Crystal record: SnIn2Se4 (R3m)

This crystal was derived from SnSb2Se4 (R-3m; itself a constructed crystal) by replacing Sb by In, then rearranging the Sn and In atoms into a pattern of space group R3m.

Structure relaxed by r2SCAN+rVV10 in the program VASP. Relaxed separately: rev-vdW-DF2 (VASP).

Computing times, on virtual CPUs of a shared AMD EPYC server
Method | k-points | One run
r2SCAN+rVV10 (VASP) | 9×9×9 | 5 min on 16 CPUs
rev-vdW-DF2 (VASP) | 9×9×9 | 3.3 min on 16 CPUs
One run is the wall time to compute the 14-atom cell from scratch, at fixed geometry with those k-points, plus any analysis of its bands, orbitals and charges, which differs between methods.

The density of states is a broadened average over interpolated bands, and can be 20% or more from the value at the Fermi level itself.

Method | Formation energy (eV/atom) | Volume per atom (Å³) | Density of states within 0.4 eV of E_F (states/eV per atom)
r2SCAN+rVV10 | −0.588 | 25.93 | 0.16
rev-vdW-DF2 | −0.477 | 26.07 | 0.20

It has no band gap in r2SCAN+rVV10.

data_SnIn2Se4
_symmetry_space_group_name_H-M 'R3m'
_symmetry_Int_Tables_number 160
_cell_length_a 4.016
_cell_length_b 4.016
_cell_length_c 77.971
_cell_angle_alpha 90
_cell_angle_beta 90
_cell_angle_gamma 120
loop_
_atom_site_label
_atom_site_fract_x
_atom_site_fract_y
_atom_site_fract_z
Se1 0 0 0.566
Se2 0 0 0.0641
Se3 0 0 0.9368
Se4 0 0 0.4363
Se5 0 0 0.6439
Se6 0 0 0.144
Se7 0 0 0.851
Se8 0 0 0.3571
Sn1 0 0 0.0005
In1 0 0 0.4993
Sn2 0 0 0.214
In2 0 0 0.714
In3 0 0 0.2869
In4 0 0 0.7862